Relaxed structures: LuAlB2O6

In LuAlB2O6, one O atom in 24 was replaced by N or Cl. All runs used one cell of 40 atoms, in which the atoms and the lattice relaxed.

LuAlB2O6 (R-3), relaxed in r2SCAN+D3(BJ):
{"group": "R-3", "cell": {"a": 4.664, "c": 14.979}, "sites": [["Al", "3b", 0, 0, 0.5], ["B", "6c", 0, 0, 0.2391], ["Lu", "3a", 0, 0, 0], ["O", "18f", 0.0225, 0.6309, 0.9086]]}

LuAlB2O6 (R-3), relaxed in PBE0-1/3:
{"group": "R-3", "cell": {"a": 4.658, "c": 15.063}, "sites": [["Al", "3b", 0, 0, 0.5], ["B", "6c", 0, 0, 0.2384], ["Lu", "3a", 0, 0, 0], ["O", "18f", 0.023, 0.3929, 0.9082]]}

N substituting for O in LuAlB2O6 (R-3), 1 in 24, spin-polarized, relaxed in HSE06:
40
Lattice="-4.6704 -2.7132 5.0417 -4.6788 2.6969 -5.0585 -0.0184 -5.407 -5.0484" pbc="T T T"
Al -7.021 -4.054 -7.588
B -4.684 -2.712 -6.486
O -3.881 -3.828 -6.445
O -6.051 -2.857 -6.444
O -4.12 -1.46 -6.438
O -7.593 -5.337 -3.681
O -2.908 -5.301 -3.663
O -5.663 -3.962 -3.651
O -0.996 -3.887 -3.663
O -7.832 -2.973 -3.671
O -3.176 -2.934 -3.661
N -5.264 -1.256 -3.671
O -3.297 0.157 -3.712
B -7.027 -4.086 -3.625
B -2.361 -4.043 -3.617
B -4.662 0.048 -3.634
O -5.461 1.163 -3.637
Al -9.351 -2.72 -2.533
Al -4.71 -2.724 -2.508
B -4.7 -5.432 -1.461
O -3.868 -6.52 -1.398
O -6.059 -5.597 -1.399
O -4.168 -4.169 -1.414
O -6.229 -2.478 -1.375
O -1.527 -2.476 -1.396
O -8.392 -1.495 -1.41
O -3.7 -1.536 -1.352
B -7.028 -1.362 -1.443
B -2.341 -1.371 -1.43
O -6.449 -0.115 -1.423
O -1.791 -0.111 -1.404
Lu -4.701 -8.096 -0.011
Lu -6.99 -4.084 -0.011
Lu -2.399 -4.074 -0.04
Lu -4.671 -0.012 -0.011
O -5.204 -3.966 1.371
B -4.655 -2.707 1.433
O -3.289 -2.554 1.389
O -5.467 -1.602 1.39
Al -7.009 -1.373 2.503

N substituting for O in LuAlB2O6 (R-3), 1 in 24, spin-polarized, relaxed in PBEsol:
40
Lattice="-4.6735 -2.7161 5.0033 -4.6825 2.6998 -5.0204 -0.0185 -5.412 -5.0098" pbc="T T T"
Al -7.027 -4.058 -7.532
O -3.886 -3.839 -6.388
O -6.064 -2.853 -6.388
B -4.69 -2.715 -6.429
O -4.114 -1.458 -6.384
O -7.61 -5.344 -3.66
N -5.277 -1.258 -3.652
O -3.293 0.151 -3.69
O -2.92 -5.31 -3.642
B -7.031 -4.089 -3.604
O -5.659 -3.974 -3.629
B -2.363 -4.049 -3.594
O -0.989 -3.9 -3.638
O -7.833 -2.964 -3.648
O -3.172 -2.927 -3.635
B -4.669 0.041 -3.615
O -5.464 1.173 -3.618
Al -9.359 -2.721 -2.514
Al -4.715 -2.721 -2.492
O -3.873 -6.538 -1.381
O -6.07 -5.593 -1.382
B -4.701 -5.435 -1.443
O -4.156 -4.17 -1.4
O -6.238 -2.493 -1.357
O -1.53 -2.487 -1.378
O -8.405 -1.487 -1.395
B -7.032 -1.366 -1.43
B -2.342 -1.372 -1.412
O -6.44 -0.115 -1.412
O -1.782 -0.108 -1.388
O -3.71 -1.528 -1.335
Lu -4.707 -8.105 -0.012
Lu -7.002 -4.089 -0.007
Lu -2.393 -4.074 -0.032
Lu -4.674 -0.012 -0.012
O -5.221 -3.972 1.355
B -4.66 -2.71 1.415
O -3.286 -2.564 1.373
O -5.469 -1.592 1.373
Al -7.014 -1.374 2.484

N substituting for O in LuAlB2O6 (R-3), 1 in 24, spin-polarized, relaxed in r2SCAN:
40
Lattice="-4.6712 -2.7139 5.0185 -4.6798 2.6974 -5.0356 -0.0186 -5.4094 -5.026" pbc="T T T"
Al -7.022 -4.056 -7.554
O -3.882 -3.833 -6.413
O -6.056 -2.856 -6.411
B -4.685 -2.713 -6.449
O -4.116 -1.459 -6.406
O -7.599 -5.341 -3.669
O -2.911 -5.305 -3.65
O -7.832 -2.97 -3.657
N -5.268 -1.258 -3.664
O -3.293 0.154 -3.699
B -7.028 -4.089 -3.616
O -5.661 -3.968 -3.638
B -2.362 -4.045 -3.607
O -0.993 -3.89 -3.649
O -3.176 -2.932 -3.647
B -4.664 0.044 -3.627
O -5.462 1.166 -3.624
Al -9.353 -2.72 -2.521
Al -4.713 -2.723 -2.499
O -3.868 -6.527 -1.389
O -6.063 -5.598 -1.39
B -4.7 -5.434 -1.449
O -4.165 -4.169 -1.407
O -6.231 -2.483 -1.366
O -1.528 -2.481 -1.386
O -8.397 -1.492 -1.4
B -7.03 -1.363 -1.43
B -2.342 -1.373 -1.417
O -6.446 -0.114 -1.414
O -1.789 -0.11 -1.395
O -3.704 -1.535 -1.343
Lu -4.705 -8.099 -0.012
Lu -6.991 -4.087 -0.01
Lu -2.401 -4.074 -0.037
Lu -4.671 -0.011 -0.012
O -5.208 -3.968 1.362
B -4.656 -2.707 1.42
O -3.286 -2.557 1.38
O -5.467 -1.598 1.38
Al -7.011 -1.374 2.49

N substituting for O in LuAlB2O6 (R-3), 1 in 24, spin-polarized, relaxed in r2SCAN+D3(BJ):
40
Lattice="-4.662 -2.709 4.9971 -4.6715 2.6928 -5.0147 -0.0188 -5.3997 -5.0048" pbc="T T T"
Al -7.008 -4.048 -7.523
O -3.874 -3.826 -6.385
O -6.045 -2.85 -6.383
B -4.676 -2.708 -6.421
O -4.107 -1.455 -6.378
O -7.585 -5.334 -3.656
N -5.26 -1.256 -3.651
O -3.286 0.152 -3.684
O -2.906 -5.297 -3.636
B -7.015 -4.082 -3.602
O -5.65 -3.96 -3.623
B -2.358 -4.037 -3.592
O -0.991 -3.881 -3.633
O -7.818 -2.964 -3.642
O -3.172 -2.925 -3.632
B -4.656 0.044 -3.615
O -5.451 1.166 -3.61
Al -9.335 -2.715 -2.509
Al -4.705 -2.717 -2.49
Al -2.336 1.337 -2.518
O -3.859 -6.515 -1.382
O -6.053 -5.59 -1.384
B -4.692 -5.425 -1.443
O -4.159 -4.16 -1.401
O -6.22 -2.478 -1.36
O -1.524 -2.478 -1.379
O -8.383 -1.488 -1.394
B -7.017 -1.359 -1.424
B -2.338 -1.371 -1.411
O -6.433 -0.111 -1.407
O -1.786 -0.11 -1.389
O -3.699 -1.534 -1.337
Lu -4.697 -8.083 -0.013
Lu -6.976 -4.08 -0.01
Lu -2.399 -4.067 -0.037
Lu -4.662 -0.011 -0.012
O -5.197 -3.962 1.355
B -4.646 -2.702 1.413
O -3.277 -2.551 1.374
O -5.457 -1.594 1.373

N substituting for O in LuAlB2O6 (R-3), 1 in 24, spin-polarized, relaxed in PBE0-1/3:
40
Lattice="-4.6577 -2.7061 5.0269 -4.6668 2.6901 -5.0441 -0.0184 -5.3927 -5.0337" pbc="T T T"
Al -7.002 -4.043 -7.567
B -4.672 -2.705 -6.469
O -3.87 -3.816 -6.428
O -6.035 -2.85 -6.426
O -4.109 -1.455 -6.421
O -7.572 -5.324 -3.67
O -2.898 -5.287 -3.651
O -0.994 -3.874 -3.652
O -7.812 -2.966 -3.66
N -5.25 -1.253 -3.66
O -3.288 0.157 -3.7
B -7.008 -4.076 -3.613
O -5.649 -3.951 -3.638
B -2.355 -4.031 -3.605
O -3.169 -2.927 -3.649
B -4.649 0.05 -3.622
O -5.447 1.161 -3.625
Al -9.326 -2.712 -2.525
Al -4.698 -2.718 -2.501
B -4.688 -5.418 -1.459
O -3.856 -6.502 -1.396
O -6.043 -5.586 -1.396
O -4.16 -4.158 -1.411
O -6.212 -2.469 -1.373
O -1.522 -2.469 -1.393
O -8.37 -1.491 -1.407
B -7.01 -1.357 -1.441
B -2.335 -1.369 -1.428
O -6.433 -0.113 -1.42
O -1.788 -0.111 -1.402
O -3.69 -1.534 -1.349
Lu -4.689 -8.073 -0.012
Lu -6.97 -4.073 -0.011
Lu -2.396 -4.064 -0.041
Lu -4.659 -0.011 -0.011
O -5.188 -3.955 1.368
B -4.641 -2.699 1.43
O -3.28 -2.545 1.386
O -5.453 -1.598 1.387
Al -6.991 -1.37 2.494

Cl substituting for O in LuAlB2O6 (R-3), 1 in 24, spin-polarized, relaxed in HSE06:
40
Lattice="-4.5782 -2.758 4.9553 -4.7996 2.7463 -5.1667 -0.1205 -5.5053 -5.0613" pbc="T T T"
O -4.261 -1.444 -6.653
O -6.254 -2.827 -6.569
B -4.879 -2.672 -6.608
O -4.042 -3.761 -6.474
Lu -4.777 2.688 -5.166
Lu -2.563 -1.355 -5.101
Cl -5.319 -1.365 -4.026
O -7.682 -5.392 -3.861
O -7.873 -3.01 -3.925
O -2.949 -5.396 -3.752
B -7.096 -4.152 -3.83
O -5.722 -4.084 -3.779
B -2.381 -4.147 -3.696
O -1.018 -3.964 -3.743
O -3.193 -3.034 -3.674
O -3.294 0.302 -3.731
O -5.52 1.272 -3.664
B -4.603 0.317 -3.264
Al -9.401 -2.774 -2.797
Al -7.067 -6.837 -2.687
Al -2.414 -6.832 -2.566
Al -4.747 -2.984 -2.565
B -4.824 -5.636 -1.56
O -8.447 -1.566 -1.644
B -7.086 -1.397 -1.595
O -3.971 -6.69 -1.485
O -6.175 -5.733 -1.484
O -4.29 -4.375 -1.545
O -6.271 -2.524 -1.519
O -1.516 -2.525 -1.453
B -2.373 -1.459 -1.478
O -6.58 -0.125 -1.485
O -3.723 -1.789 -1.379
O -1.934 -0.16 -1.409
Lu -4.635 -0.023 -0.269
Lu -2.692 -4.064 -0.193
O -5.131 -3.981 1.171
B -4.618 -2.701 1.339
O -5.403 -1.583 1.305
O -3.241 -2.562 1.361

Cl substituting for O in LuAlB2O6 (R-3), 1 in 24, spin-polarized, relaxed in PBEsol:
40
Lattice="-4.5852 -2.7566 4.9176 -4.7986 2.7446 -5.1199 -0.1167 -5.5073 -5.0218" pbc="T T T"
O -4.245 -1.443 -6.593
O -6.264 -2.814 -6.504
B -4.88 -2.671 -6.545
O -4.047 -3.773 -6.415
Lu -2.572 -1.356 -5.061
Lu -4.78 2.675 -5.118
Cl -5.327 -1.358 -3.99
O -7.867 -2.996 -3.902
O -7.699 -5.394 -3.835
B -7.097 -4.152 -3.81
O -5.715 -4.092 -3.762
O -2.957 -5.402 -3.731
B -2.377 -4.149 -3.674
O -1.006 -3.973 -3.72
O -3.289 0.287 -3.704
O -3.187 -3.024 -3.65
O -5.521 1.272 -3.625
B -4.607 0.303 -3.234
Al -7.073 -6.837 -2.66
Al -2.415 -6.832 -2.533
Al -4.749 -2.986 -2.544
O -8.454 -1.557 -1.621
B -7.084 -1.397 -1.569
O -3.98 -6.711 -1.462
O -6.189 -5.723 -1.457
B -4.829 -5.643 -1.536
O -4.278 -4.384 -1.534
O -6.274 -2.537 -1.497
B -2.37 -1.459 -1.459
O -6.564 -0.121 -1.46
O -1.51 -2.532 -1.427
O -3.728 -1.793 -1.357
O -1.927 -0.153 -1.392
Lu -4.626 -0.027 -0.263
Lu -2.697 -4.048 -0.19
O -5.148 -3.984 1.159
B -4.625 -2.699 1.328
O -5.408 -1.57 1.291
O -3.239 -2.566 1.355
Al -4.605 -5.512 2.341

Cl substituting for O in LuAlB2O6 (R-3), 1 in 24, spin-polarized, relaxed in r2SCAN:
40
Lattice="-4.5826 -2.7563 4.9359 -4.7962 2.7419 -5.1406 -0.1189 -5.5106 -5.0447" pbc="T T T"
B -4.878 -2.677 -6.577
O -4.252 -1.45 -6.628
O -6.257 -2.827 -6.538
O -4.041 -3.77 -6.443
Lu -2.571 -1.361 -5.082
Lu -4.776 2.678 -5.138
Cl -5.324 -1.369 -4.014
O -7.691 -5.398 -3.85
O -7.87 -3.009 -3.916
B -7.097 -4.158 -3.826
O -5.719 -4.096 -3.772
O -2.95 -5.404 -3.743
B -2.378 -4.153 -3.688
O -1.012 -3.97 -3.734
O -3.191 -3.036 -3.661
O -3.287 0.296 -3.716
O -5.52 1.269 -3.64
B -4.6 0.31 -3.245
Al -9.4 -2.775 -2.789
Al -7.068 -6.84 -2.675
Al -4.749 -2.989 -2.557
Al -2.415 -6.837 -2.55
O -8.448 -1.566 -1.63
B -7.083 -1.401 -1.576
O -3.975 -6.704 -1.478
O -6.18 -5.733 -1.472
B -4.825 -5.643 -1.547
O -4.284 -4.384 -1.546
O -6.271 -2.535 -1.508
B -2.37 -1.461 -1.466
O -6.571 -0.127 -1.468
O -1.509 -2.527 -1.443
O -3.723 -1.798 -1.367
O -1.932 -0.157 -1.399
Lu -4.625 -0.026 -0.261
Lu -2.699 -4.052 -0.195
O -5.139 -3.982 1.161
B -4.622 -2.699 1.33
O -5.407 -1.577 1.299
O -3.241 -2.561 1.358

Cl substituting for O in LuAlB2O6 (R-3), 1 in 24, spin-polarized, relaxed in r2SCAN+D3(BJ):
40
Lattice="-4.5727 -2.7499 4.9126 -4.7866 2.7357 -5.1171 -0.1189 -5.4999 -5.0224" pbc="T T T"
O -4.242 -1.447 -6.599
O -6.246 -2.821 -6.507
B -4.869 -2.672 -6.547
O -4.034 -3.765 -6.414
Lu -2.566 -1.357 -5.06
Lu -4.767 2.666 -5.118
Cl -5.314 -1.367 -3.999
O -7.853 -3.002 -3.9
O -7.675 -5.389 -3.833
B -7.081 -4.151 -3.811
O -5.705 -4.088 -3.758
O -2.946 -5.394 -3.729
B -2.372 -4.145 -3.674
O -1.007 -3.964 -3.72
O -3.28 0.296 -3.703
O -3.182 -3.028 -3.645
O -5.51 1.266 -3.623
B -4.591 0.309 -3.229
Al -9.38 -2.77 -2.78
Al -7.055 -6.825 -2.664
Al -2.411 -6.824 -2.537
Al -4.739 -2.982 -2.547
O -8.431 -1.565 -1.625
B -7.068 -1.397 -1.569
O -3.967 -6.69 -1.467
O -6.171 -5.722 -1.463
B -4.817 -5.632 -1.538
O -4.277 -4.374 -1.538
O -6.255 -2.529 -1.5
B -2.365 -1.457 -1.46
O -6.558 -0.124 -1.459
O -1.506 -2.522 -1.434
O -3.717 -1.793 -1.361
O -1.928 -0.155 -1.394
Lu -4.614 -0.028 -0.258
Lu -2.695 -4.044 -0.194
O -5.129 -3.975 1.154
B -4.613 -2.694 1.325
O -5.396 -1.572 1.292
O -3.233 -2.556 1.353

Cl substituting for O in LuAlB2O6 (R-3), 1 in 24, spin-polarized, relaxed in PBE0-1/3:
40
Lattice="-4.5659 -2.7503 4.9408 -4.7861 2.738 -5.1515 -0.1204 -5.4902 -5.047" pbc="T T T"
B -4.865 -2.665 -6.591
O -4.25 -1.44 -6.635
O -4.03 -3.749 -6.455
O -6.237 -2.82 -6.55
Lu -4.765 2.679 -5.152
Lu -2.556 -1.352 -5.086
Cl -5.304 -1.362 -4.014
O -7.852 -3.002 -3.914
O -7.661 -5.378 -3.848
B -7.077 -4.141 -3.818
O -5.706 -4.073 -3.768
O -2.939 -5.381 -3.741
B -2.374 -4.135 -3.684
O -1.015 -3.951 -3.732
O -3.184 -3.026 -3.661
O -3.284 0.304 -3.72
O -5.505 1.267 -3.65
B -4.588 0.318 -3.249
Al -9.375 -2.767 -2.79
Al -7.048 -6.818 -2.679
Al -2.408 -6.815 -2.556
Al -4.735 -2.976 -2.558
B -4.811 -5.622 -1.558
O -8.425 -1.562 -1.641
B -7.068 -1.393 -1.592
O -3.959 -6.672 -1.483
O -6.158 -5.72 -1.48
O -4.28 -4.364 -1.545
O -6.254 -2.517 -1.517
B -2.367 -1.456 -1.475
O -6.565 -0.124 -1.481
O -1.511 -2.518 -1.45
O -3.713 -1.788 -1.375
O -1.931 -0.16 -1.408
Lu -4.621 -0.023 -0.265
Lu -2.687 -4.051 -0.194
O -5.116 -3.97 1.165
B -4.605 -2.693 1.336
O -5.389 -1.579 1.303
O -3.232 -2.553 1.357
